Relaxed surfaces of B8S6O3 (P321)

Miller indices refer to the conventional cell with roughly a = 9.1 Å, c = 9.9 Å. A slab's termination, or an adsorbate's site, needn't be the most stable one. Unless it was free, the lattice is the bulk crystal's, which may come from another functional.

A (0001) slab (48 B, 18 O and 36 S atoms), relaxed in r2SCAN+rVV10 with the first 42 atoms held:
102
Lattice="9.1067 0 0 -4.5533 7.8866 0 0 0 30.4217" pbc="T T F"
B 0 0 11.038
B 3.029 0.002 11.039
B 6.076 0.001 11.038
B 1.516 2.624 11.038
B 4.553 2.629 11.038
B 7.591 2.622 11.039
B 0 5.258 11.045
B 3.041 5.263 11.039
B 6.068 5.262 11.038
B 0 0 12.739
B -1.513 2.624 12.737
B 1.514 2.625 12.739
B 4.553 2.629 12.732
B -3.037 5.263 12.739
B 0 5.258 12.739
B 3.038 5.265 12.737
B -1.525 7.885 12.737
B 1.523 7.885 12.739
S 0.001 1.751 13.586
S 3.038 1.752 13.572
S 6.071 1.755 13.572
S -1.518 4.379 13.57
S 1.52 4.383 13.57
S 4.552 4.38 13.572
S -3.037 7.01 13.586
S -0.003 7.012 13.57
S 3.036 7.011 13.586
O 0.365 3.931 16.836
O -1.332 5.605 16.836
O 0.967 6.237 16.836
O 3.76 0 16.906
O -1.88 3.256 16.906
B -0.977 4.275 16.851
O 2.673 4.63 16.906
B 1.339 4.903 16.851
B -0.363 6.595 16.851
B 4.191 1.292 16.961
O 5.52 1.649 16.977
O 3.222 2.281 16.977
B 5.893 2.983 16.961
B 3.577 3.611 16.961
O 4.918 3.956 16.977
O -1.882 3.262 6.831
O 0.364 3.932 6.78
B -0.976 4.277 6.797
O 2.669 4.626 6.831
B 1.338 4.903 6.797
O -1.33 5.605 6.78
O 0.966 6.236 6.78
B -0.361 6.594 6.797
O -0.787 7.886 6.831
B 4.194 1.291 6.861
O 5.522 1.653 6.864
O 3.223 2.278 6.864
B 5.891 2.987 6.861
B 3.574 3.609 6.861
O 4.914 3.956 6.864
S 1.516 0.876 10.193
S 4.551 0.875 10.207
S 7.59 0.875 10.193
S -0.002 3.507 10.206
S 3.036 3.507 10.207
S 6.073 3.504 10.207
S -1.515 6.135 10.206
S 1.517 6.132 10.206
S 4.554 6.135 10.193
S 1.518 0.876 20.222
S 4.551 0.877 20.242
S 7.588 0.877 20.222
S -0.003 3.508 20.241
S 3.038 3.507 20.242
S 6.071 3.502 20.242
S -1.514 6.135 20.241
S 1.517 6.13 20.241
S 4.553 6.134 20.222
B 0 0 21.062
B 3.03 0.003 21.073
B 6.075 0.002 21.068
B 1.517 2.624 21.068
B 4.553 2.629 21.078
B 7.589 2.623 21.073
B 0 5.258 21.083
B 3.041 5.261 21.073
B 6.068 5.261 21.068
B 0 0 22.762
B 3.034 0.001 22.771
B 6.072 0 22.768
B 1.518 2.628 22.768
B 4.553 2.629 22.776
B 7.589 2.627 22.771
B -3.036 5.258 22.768
B 0 5.258 22.778
B 3.037 5.259 22.771
S 0.001 1.751 23.605
S 3.034 1.753 23.61
S 6.072 1.751 23.61
S -1.52 4.38 23.608
S 1.52 4.38 23.608
S 4.554 4.383 23.61
S -3.037 7.01 23.605
S 0 7.012 23.608
S 3.037 7.012 23.605

A (10-12) slab (72 B, 27 O and 54 S atoms), relaxed in r2SCAN+rVV10 with the first 80 atoms held:
153
Lattice="9.1067 0 0 0 18.6951 0 0 0 28.9561" pbc="T T F"
B 1.514 2.716 11.078
B 4.553 2.716 11.086
B 7.594 2.718 11.078
O 0.967 13.305 11.212
S 1.52 0.787 11.321
S 4.552 0.788 11.317
S 7.589 0.79 11.318
O 7.775 12.772 11.551
B 1.339 12.188 11.942
O 2.673 11.987 12.134
S 1.516 5.559 12.289
S 4.551 5.551 12.275
S 7.59 5.56 12.288
B 8.13 11.658 12.279
B 0 0.495 12.491
B 3.038 0.49 12.496
B 6.07 0.49 12.494
B 1.516 3.63 12.513
B 4.553 3.626 12.515
B 7.591 3.631 12.51
O 0.365 11.359 12.45
O 4.918 11.456 12.556
B 3.577 11.157 12.728
S 3.036 17.255 12.718
S 6.07 17.256 12.717
S 9.104 17.264 12.732
O 7.227 10.828 12.872
B 5.893 10.627 13.065
O 3.222 10.044 13.455
S 3.036 3.33 13.688
S 6.073 3.334 13.686
S 9.105 3.332 13.689
O 5.52 9.51 13.794
B 0 1.404 13.92
B 3.041 1.402 13.928
B 6.068 1.405 13.928
B 1.523 16.973 13.902
B 4.553 16.971 13.902
B 7.582 16.974 13.903
B 4.191 9.2 13.973
S 1.517 15.044 14.142
S 4.554 15.039 14.128
S 7.591 15.047 14.14
O 3.76 8.081 14.62
S 1.517 1.117 15.098
S 4.554 1.122 15.112
S 7.591 1.115 15.1
B 4.191 6.961 15.267
B 0 14.757 15.319
B 3.041 14.759 15.312
B 6.068 14.757 15.311
B 1.523 17.884 15.338
B 4.553 17.885 15.338
B 7.582 17.883 15.337
O 5.52 6.651 15.446
S 3.036 12.831 15.552
S 6.073 12.828 15.554
S 9.105 12.829 15.551
O 3.222 6.118 15.785
B 5.893 5.534 16.175
O 7.227 5.333 16.368
B 3.577 5.004 16.512
S 3.036 17.601 16.522
S 6.07 17.6 16.523
S 9.104 17.592 16.508
O 4.918 4.705 16.684
B 1.516 12.531 16.727
B 4.553 12.536 16.725
B 7.591 12.531 16.73
B 0 15.667 16.749
B 3.038 15.672 16.744
B 6.07 15.671 16.746
O 0.365 4.802 16.79
B 8.13 4.503 16.961
S 1.516 10.602 16.951
S 4.551 10.61 16.965
S 7.59 10.601 16.951
O 2.673 4.174 17.105
B 1.339 3.973 17.298
O 7.775 3.39 17.688
S 0.002 9.089 7.113
S 3.039 9.091 7.114
S 6.076 9.084 7.11
O 1.676 17.322 7.472
O 3.96 17.855 7.635
O 8.465 17.806 7.737
B 2.638 18.192 7.77
B 1.521 8.468 7.934
B 4.557 8.469 7.934
B 7.593 8.462 7.936
B 4.962 0.027 7.979
B 0.467 17.073 8.064
O 6.241 18.384 8.117
O 4.584 1.37 8.196
O 2.297 0.773 8.28
B 7.288 17.56 8.412
B 3.319 1.584 8.573
S 1.505 5.494 8.585
S 4.58 5.499 8.592
S 7.593 5.496 8.626
O 0.412 16.059 8.972
B 1.513 7.413 9.25
B 4.563 7.415 9.251
B 7.596 7.41 9.256
O 7.217 16.551 9.333
B 3.043 4.97 9.609
B 8.335 15.766 9.617
B 0.001 4.913 9.695
B 6.085 4.929 9.709
S 0.007 3 9.864
S 3.052 3.029 9.905
S 6.094 3.031 9.901
S 0.006 7.621 10.439
S 3.038 7.593 10.43
S 6.073 7.633 10.439
O 8.236 14.735 10.462
B 0.002 5.81 11.126
B 3.031 5.781 11.117
B 6.077 5.827 11.131
B 8.738 13.615 11.063
O 0.986 2.84 17.95
S 1.519 15.381 17.922
S 4.553 15.38 17.922
S 7.588 15.382 17.925
B 8.744 2.374 17.963
O 8.414 1.13 18.102
B 0 10.361 18.118
B 3.029 10.364 18.121
B 6.076 10.362 18.119
B 1.518 13.452 18.17
B 4.553 13.451 18.171
B 7.589 13.453 18.171
S -0.001 8.556 18.81
S 3.036 8.56 18.813
S 6.07 8.559 18.813
S 0 13.181 19.366
S 3.035 13.181 19.366
S 6.071 13.18 19.366
B 0 11.27 19.541
B 3.033 11.27 19.545
B 6.071 11.27 19.543
B 1.514 8.793 19.993
B 4.553 8.797 19.996
B 7.592 8.793 19.993
S 1.516 10.696 20.617
S 4.553 10.697 20.617
S 7.589 10.696 20.616
B 1.517 7.757 21.329
B 4.553 7.759 21.33
B 7.589 7.758 21.329
S -0.001 7.152 22.173
S 3.035 7.152 22.172
S 6.071 7.153 22.173

A (01-12) slab (72 B, 27 O and 54 S atoms), relaxed in r2SCAN+rVV10 with the first 66 atoms held:
153
Lattice="9.1067 0 0 0 18.6951 0 0 0 27.9335" pbc="T T F"
B 1.514 11.55 11.279
B 4.553 11.543 11.283
B 7.594 11.55 11.281
O 4.918 0.606 11.356
B 8.13 0.943 11.421
S 1.517 7.231 11.535
S 4.554 7.22 11.545
S 7.591 7.228 11.533
O 2.673 1.213 11.658
B 1.339 1.473 11.758
O 7.775 2.073 12.122
S 1.516 14.959 12.444
S 7.59 14.958 12.443
O 0.967 2.607 12.461
S 4.551 14.949 12.457
B 8.744 2.9 12.666
B 1.516 10.638 12.715
B 4.553 10.633 12.712
B 7.591 10.64 12.715
B 0 13.765 12.688
B 3.029 13.765 12.691
B 6.076 13.766 12.689
S 3.036 9.446 12.941
S 6.073 9.449 12.944
S 9.105 9.446 12.944
O 8.313 3.96 13.406
S 3.036 17.17 13.871
S 6.073 17.166 13.868
S 9.105 17.17 13.868
B 8.744 5.021 14.146
B 0 12.851 14.124
B 3.029 12.851 14.121
B 6.076 12.85 14.123
B 1.516 15.978 14.097
B 4.553 15.983 14.1
B 7.591 15.976 14.097
O 0.967 5.314 14.351
S 1.516 11.657 14.368
S 4.551 11.667 14.355
S 7.59 11.658 14.369
O 7.775 5.847 14.69
B 1.339 6.448 15.054
O 2.673 6.708 15.154
S 1.517 0.69 15.277
S 4.554 0.701 15.267
S 7.591 0.692 15.279
B 8.13 6.978 15.391
O 4.918 7.315 15.456
B 1.514 15.066 15.533
B 4.553 15.073 15.529
B 7.594 15.066 15.531
B 0 18.197 15.517
B 3.041 18.204 15.515
B 6.068 18.204 15.513
O 0.365 7.26 15.589
B 3.577 7.597 15.655
S 0.001 13.874 15.779
S 3.038 13.882 15.767
S 6.071 13.885 15.768
O 7.227 7.867 15.892
B 5.893 8.127 15.992
O 3.222 8.727 16.355
S 3.036 2.917 16.677
S 6.07 2.918 16.678
S 9.104 2.908 16.691
O 5.52 9.261 16.695
S 1.519 5.668 7.171
S 4.553 5.669 7.172
S 7.588 5.668 7.169
S 1.518 2.007 7.63
S 4.554 2.008 7.623
S 7.59 2.008 7.63
B 0.002 3.047 7.684
B 3.035 3.047 7.686
B 6.071 3.048 7.687
B 0 4.721 7.908
B 3.036 4.721 7.916
B 6.071 4.722 7.916
S 0 8.278 8.162
S 3.036 8.278 8.166
S 6.071 8.279 8.167
B 1.518 7.118 8.464
B 4.553 7.117 8.466
B 7.589 7.118 8.461
S 1.518 10.514 9.62
S 4.554 10.512 9.623
S 7.588 10.514 9.622
O 3.807 15.694 9.708
B 0.001 9.321 9.834
B 3.037 9.318 9.839
B 6.071 9.317 9.841
S 3.035 5.02 9.894
S 6.072 5.022 9.893
S 9.105 5.026 9.888
B 1.521 6.236 9.906
B 4.554 6.237 9.909
B 7.585 6.238 9.903
B 4.159 16.872 10.108
O 5.526 17.278 10.276
O 3.206 17.865 10.522
B 5.882 18.447 10.856
O 7.229 0.047 10.961
S 0 12.739 11.04
S 3.034 12.739 11.035
S 6.072 12.738 11.038
B 3.578 0.302 11.147
O 0.365 0.67 11.222
B 0 8.417 11.276
B 3.04 8.409 11.281
B 6.068 8.407 11.284
B 1.506 1.703 16.825
B 4.552 1.721 16.808
B 7.59 1.708 16.824
B 4.198 9.56 16.893
B 9.097 17.268 16.932
B 3.044 17.336 16.977
B 6.052 17.333 16.968
S 7.569 16.128 17.137
S 1.525 16.127 17.181
S 4.548 16.135 17.215
O 3.837 10.659 17.649
B 1.572 0.916 18.343
B 4.546 0.931 18.291
B 7.518 0.919 18.332
B 4.242 11.744 18.353
O 5.565 12.135 18.571
S 3.051 18.446 18.644
S 6.04 18.446 18.637
S 9.065 18.408 18.614
B 3.037 3.36 18.652
B 6.061 3.363 18.651
B 9.102 3.355 18.66
B 3.026 5.036 18.841
B 6.07 5.037 18.843
B 9.103 5.032 18.851
S 1.513 6.066 18.897
S 4.548 6.065 18.898
S 7.587 6.064 18.913
O 3.248 12.545 18.926
B 5.869 13.26 19.305
O 7.163 13.696 19.449
S 1.515 2.461 19.494
S 4.549 2.463 19.475
S 7.579 2.462 19.491
B 3.565 13.654 19.655
B 8.111 14.591 19.753
B 9.027 16.766 19.838
O 4.876 13.962 19.937
O 0.3 14.146 19.892
O 7.919 16.006 19.912
O 2.649 14.551 20.135
B 1.382 14.964 20.057
O 1.149 16.362 20.177
